Relaxed structures: Fm-3m YSb(100) on Pnma GeSe(100)

5 cells of YSb(100) on 6 of GeSe(100), with [011] along [001]; the film is strained by +4.4% and +3.7% in the plane and −1.1% along its normal. The learned potential PET-MAD placed the film on the substrate, for up to three pairs of terminations. DFT then relaxed up to 6 Å on each side of the interface, with the rest of the substrate held and the rest of the film rigid, and the same atoms of each slab alone.

The strained slab of Fm-3m YSb(100) alone (20 Sb and 20 Y atoms), relaxed in r2SCAN+rVV10:
40
Lattice="0 4.5711 0 -22.7126 0 0 0 0 22.4" pbc="T T F"
Sb -21.546 0.75 6.522
Sb -17.003 0.75 6.522
Sb -12.461 0.75 6.522
Sb -7.918 0.75 6.522
Sb -3.376 0.75 6.522
Y -19.275 3.037 6.758
Y -14.732 3.037 6.758
Y -10.19 3.037 6.758
Y -5.647 3.037 6.758
Y -1.105 3.037 6.758
Y -21.541 0.752 9.627
Y -16.999 0.752 9.627
Y -12.456 0.752 9.627
Y -7.914 0.752 9.627
Y -3.371 0.752 9.627
Sb -19.273 3.038 9.726
Sb -14.73 3.038 9.726
Sb -10.188 3.038 9.726
Sb -5.645 3.038 9.726
Sb -1.103 3.038 9.726
Sb -21.542 0.748 12.7
Sb -17 0.748 12.7
Sb -12.457 0.748 12.7
Sb -7.915 0.748 12.7
Sb -3.372 0.748 12.7
Y -19.265 3.036 12.766
Y -14.722 3.036 12.766
Y -10.18 3.036 12.766
Y -5.638 3.036 12.766
Y -1.095 3.036 12.766
Y -21.544 0.748 15.662
Y -17.002 0.748 15.662
Y -12.459 0.748 15.662
Y -7.917 0.748 15.662
Y -3.374 0.748 15.662
Sb -19.272 3.031 15.878
Sb -14.73 3.031 15.878
Sb -10.187 3.031 15.878
Sb -5.645 3.031 15.878
Sb -1.102 3.031 15.878
